Relaxed structures: Pm-3m BaZrO3(110) on Fm-3m HfO2(110)

3 cells of BaZrO3(110) on 4 of HfO2(110), with [1-11] along [1-10]; the film is strained by −1.9% and −1.9% in the plane and +1.4% along its normal. The learned potential PET-MAD placed the film on the substrate, for up to three pairs of terminations. DFT then relaxed up to 6 Å on each side of the interface, with the rest of the substrate held and the rest of the film rigid, and the same atoms of each slab alone.

The interface (21 Ba, 44 Hf, 151 O and 21 Zr atoms), relaxed in r2SCAN+rVV10:
237
Lattice="7.1247 0 0 0 10.0759 0 0 0 53.76" pbc="T T F"
O 1.782 1.212 6.835
O 5.344 1.212 6.835
O 1.782 3.824 6.832
O 5.344 3.824 6.832
O 1.782 6.25 6.835
O 5.344 6.25 6.835
O 1.782 8.862 6.832
O 5.344 8.862 6.832
Hf 0.001 5.034 7.09
Hf 3.563 5.034 7.09
Hf 0.001 10.072 7.09
Hf 3.563 10.072 7.09
Hf 1.783 2.517 8.487
Hf 5.345 2.517 8.487
Hf 1.783 7.554 8.487
Hf 5.345 7.554 8.487
O 0.001 1.262 8.659
O 3.563 1.262 8.659
O 0.002 3.763 8.658
O 3.564 3.763 8.658
O 0.001 6.3 8.659
O 3.563 6.3 8.659
O 0.002 8.801 8.658
O 3.564 8.801 8.658
O 1.782 1.262 10.439
O 5.344 1.262 10.439
O 1.782 3.783 10.439
O 5.344 3.783 10.439
O 1.782 6.3 10.439
O 5.344 6.3 10.439
O 1.782 8.821 10.439
O 5.344 8.821 10.439
Hf 3.561 0 10.511
Hf 7.124 0 10.511
Hf 3.561 5.038 10.511
Hf 7.124 5.038 10.511
O 0 1.259 12.225
O 3.562 1.259 12.225
Hf 1.781 2.519 12.225
Hf 5.343 2.519 12.225
O 0 3.779 12.225
O 3.562 3.779 12.225
O 0 6.297 12.225
O 3.562 6.297 12.225
Hf 1.781 7.557 12.225
Hf 5.343 7.557 12.225
O 0 8.816 12.225
O 3.562 8.816 12.225
Hf 0 0 14.006
Hf 3.562 0 14.006
O 1.781 1.259 14.006
O 5.343 1.259 14.006
O 1.781 3.779 14.006
O 5.343 3.779 14.006
Hf 0 5.038 14.006
Hf 3.562 5.038 14.006
O 1.781 6.297 14.006
O 5.343 6.297 14.006
O 1.781 8.816 14.006
O 5.343 8.816 14.006
O 0 1.259 15.787
O 3.562 1.259 15.787
Hf 1.781 2.519 15.787
Hf 5.343 2.519 15.787
O 0 3.779 15.787
O 3.562 3.779 15.787
O 0 6.297 15.787
O 3.562 6.297 15.787
Hf 1.781 7.557 15.787
Hf 5.343 7.557 15.787
O 0 8.816 15.787
O 3.562 8.816 15.787
Hf 0 0 17.568
Hf 3.562 0 17.568
O 1.781 1.259 17.568
O 5.343 1.259 17.568
O 1.781 3.779 17.568
O 5.343 3.779 17.568
Hf 0 5.038 17.568
Hf 3.562 5.038 17.568
O 1.781 6.297 17.568
O 5.343 6.297 17.568
O 1.781 8.816 17.568
O 5.343 8.816 17.568
O 0 1.259 19.349
O 3.562 1.259 19.349
Hf 1.781 2.519 19.349
Hf 5.343 2.519 19.349
O 0 3.779 19.349
O 3.562 3.779 19.349
O 0 6.297 19.349
O 3.562 6.297 19.349
Hf 1.781 7.557 19.349
Hf 5.343 7.557 19.349
O 0 8.816 19.349
O 3.562 8.816 19.349
O 5.329 4.055 20.917
O 5.321 9.082 20.917
Hf 3.609 0.042 21.065
Hf 7.092 0.031 21.104
O 1.719 1.429 21.124
Hf 7.122 5.007 21.146
Hf 3.579 5.064 21.134
O 1.757 6.445 21.099
O 5.446 1.474 21.214
O 1.825 3.938 21.238
O 1.814 8.973 21.217
O 5.329 6.499 21.352
O 3.543 1.091 22.815
O 6.975 3.606 22.821
Hf 1.761 7.633 22.818
O 6.929 8.66 22.788
O 3.797 3.569 22.922
Hf 1.835 2.45 23.019
O 3.696 8.639 22.955
O 0.136 1.1 23.079
Hf 5.397 2.27 23.153
O 3.284 6.137 23.173
O 0.194 6.195 23.16
Hf 5.325 7.385 23.269
O 1.775 4.051 24.425
Hf 3.746 4.663 24.64
Hf 7.069 4.848 24.645
O 1.641 8.69 24.594
Hf 3.462 9.936 24.598
Hf 7.019 9.88 24.645
O 5.235 0.985 24.722
O 2.192 1.422 24.806
O 5.271 6.021 24.788
O 5.521 3.537 24.973
O 5.521 8.575 25.039
O 0.533 5.77 26.378
O 0.346 0.424 26.5
O 3.374 4.253 26.584
O 3.194 9.509 26.555
Ba 2.995 1.779 27.545
Ba 0.818 8.255 27.629
O 0.681 3.313 27.756
Zr 1.895 5.031 27.768
O 3.11 6.75 27.812
Zr 6.692 1.588 27.919
Ba 5.471 5.071 27.891
Zr 4.215 8.503 27.919
O 5.299 0.128 28.2
O 5.614 7.51 29.111
O 5.399 2.682 29.161
O 0.719 0.907 29.351
O 2.968 4.199 29.391
O 0.768 5.872 29.351
O 3.042 9.067 29.412
O 3.115 1.645 30.83
Ba 0.719 3.397 30.818
Zr 4.245 3.359 30.771
O 5.422 5.075 30.801
Ba 3.049 6.671 30.829
Zr 6.654 6.733 30.786
Zr 1.895 10.072 30.842
Ba 5.448 0.009 30.878
O 0.657 8.435 30.873
O 0.702 0.843 32.312
O 5.449 2.526 32.309
O 3.077 4.202 32.312
O 0.699 5.884 32.309
O 5.452 7.561 32.312
O 3.074 9.243 32.309
O 5.449 0.007 33.812
Ba 3.075 1.685 33.812
Zr 6.637 1.685 33.812
O 0.699 3.365 33.812
Zr 1.887 5.044 33.812
Ba 5.45 5.043 33.812
O 3.074 6.724 33.812
Ba 0.7 8.402 33.812
Zr 4.262 8.403 33.812
O 0.699 0.846 35.315
O 5.452 2.523 35.319
O 3.074 4.205 35.315
O 0.702 5.881 35.319
O 5.449 7.563 35.315
O 3.077 9.24 35.319
Zr 1.887 0.006 36.819
Ba 5.45 0.005 36.819
O 3.074 1.686 36.818
Ba 0.7 3.364 36.819
Zr 4.262 3.365 36.819
O 5.449 5.045 36.818
Ba 3.075 6.723 36.819
Zr 6.637 6.723 36.819
O 0.699 8.403 36.818
O 0.702 0.843 38.325
O 5.449 2.526 38.322
O 3.077 4.202 38.325
O 0.699 5.884 38.322
O 5.452 7.561 38.325
O 3.074 9.243 38.322
O 5.449 0.007 39.825
Ba 3.075 1.685 39.826
Zr 6.637 1.685 39.825
O 0.699 3.365 39.825
Zr 1.887 5.044 39.825
Ba 5.45 5.043 39.826
O 3.074 6.724 39.825
Ba 0.7 8.402 39.826
Zr 4.262 8.403 39.825
O 0.699 0.846 41.328
O 5.452 2.523 41.332
O 3.074 4.205 41.328
O 0.702 5.881 41.332
O 5.449 7.563 41.328
O 3.077 9.24 41.332
Ba 5.456 0.006 42.795
O 3.051 1.703 42.844
Zr 4.292 3.345 42.846
Ba 0.707 3.364 42.795
O 5.426 5.062 42.844
Ba 3.082 6.723 42.795
Zr 6.667 6.704 42.846
O 0.676 8.42 42.844
Zr 1.917 10.062 42.846
O 0.569 0.938 44.189
O 2.944 4.297 44.189
O 5.319 7.656 44.189
O 5.377 2.575 44.427
O 0.627 5.934 44.427
O 3.002 9.293 44.427
Zr 6.817 1.562 45.843
Zr 2.067 4.921 45.843
Zr 4.442 8.279 45.843
Ba 3.122 1.655 45.863
Ba 5.497 5.014 45.863
Ba 0.747 8.372 45.863
O 5.29 0.121 46.03
O 0.54 3.48 46.03
O 2.915 6.839 46.03
O 0.999 0.634 46.903
O 3.374 3.993 46.903
O 5.749 7.351 46.903

The strained slab of Pm-3m BaZrO3(110) alone (21 Ba, 63 O and 21 Zr atoms), relaxed in r2SCAN+rVV10:
105
Lattice="7.1247 0 0 0 10.0759 0 0 0 33.6" pbc="T T F"
O 0.982 0.653 6.723
O 3.356 4.012 6.723
O 5.732 7.37 6.723
O 5.279 0.134 7.593
O 0.528 3.492 7.592
O 2.904 6.85 7.594
Ba 3.11 1.667 7.743
Ba 5.484 5.026 7.742
Ba 0.735 8.384 7.743
Zr 6.799 1.577 7.783
Zr 2.049 4.935 7.783
Zr 4.424 8.294 7.783
O 5.373 2.585 9.194
O 0.623 5.944 9.194
O 2.999 9.303 9.194
O 0.561 0.949 9.436
O 2.935 4.307 9.436
O 5.311 7.667 9.436
Ba 5.447 0.015 10.824
O 3.046 1.711 10.779
Ba 0.697 3.373 10.825
Zr 4.283 3.356 10.773
O 5.42 5.07 10.778
Ba 3.072 6.732 10.824
Zr 6.658 6.715 10.773
O 0.671 8.428 10.779
Zr 1.908 10.073 10.773
O 0.695 0.853 12.294
O 5.443 2.535 12.291
O 3.07 4.212 12.294
O 0.693 5.894 12.291
O 5.445 7.57 12.294
O 3.068 9.253 12.291
O 5.442 0.017 13.794
Ba 3.069 1.695 13.795
Zr 6.63 1.695 13.794
O 0.693 3.375 13.794
Zr 1.881 5.054 13.794
Ba 5.444 5.053 13.795
O 3.067 6.734 13.794
Ba 0.694 8.412 13.795
Zr 4.256 8.412 13.794
O 0.693 0.856 15.297
O 5.445 2.533 15.301
O 3.068 4.215 15.297
O 0.695 5.891 15.301
O 5.443 7.573 15.297
O 3.07 9.25 15.301
Zr 1.881 0.016 16.801
Ba 5.444 0.015 16.801
O 3.067 1.696 16.801
Ba 0.694 3.374 16.801
Zr 4.256 3.374 16.801
O 5.442 5.055 16.801
Ba 3.069 6.733 16.801
Zr 6.63 6.733 16.801
O 0.693 8.413 16.801
O 0.695 0.853 18.307
O 5.443 2.535 18.304
O 3.07 4.212 18.307
O 0.693 5.894 18.304
O 5.445 7.57 18.307
O 3.068 9.253 18.304
O 5.442 0.017 19.807
Ba 3.069 1.695 19.808
Zr 6.63 1.695 19.808
O 0.693 3.375 19.807
Zr 1.881 5.054 19.808
Ba 5.444 5.053 19.808
O 3.067 6.734 19.807
Ba 0.694 8.412 19.808
Zr 4.256 8.412 19.808
O 0.693 0.856 21.311
O 5.445 2.533 21.314
O 3.068 4.215 21.311
O 0.695 5.891 21.314
O 5.443 7.573 21.311
O 3.07 9.25 21.314
Ba 5.45 0.015 22.777
O 3.045 1.713 22.826
Ba 0.7 3.374 22.777
Zr 4.286 3.355 22.828
O 5.42 5.072 22.826
Ba 3.075 6.733 22.777
Zr 6.661 6.714 22.828
O 0.67 8.43 22.826
Zr 1.911 10.072 22.828
O 0.563 0.948 24.172
O 2.938 4.307 24.172
O 5.313 7.665 24.172
O 5.371 2.585 24.409
O 0.621 5.944 24.409
O 2.996 9.303 24.409
Zr 6.81 1.572 25.825
Ba 3.116 1.665 25.846
Zr 2.06 4.93 25.825
Ba 5.49 5.024 25.846
Zr 4.435 8.289 25.825
Ba 0.741 8.382 25.846
O 5.284 0.131 26.012
O 0.534 3.49 26.012
O 2.909 6.848 26.012
O 0.993 0.644 26.885
O 3.368 4.002 26.885
O 5.743 7.361 26.885
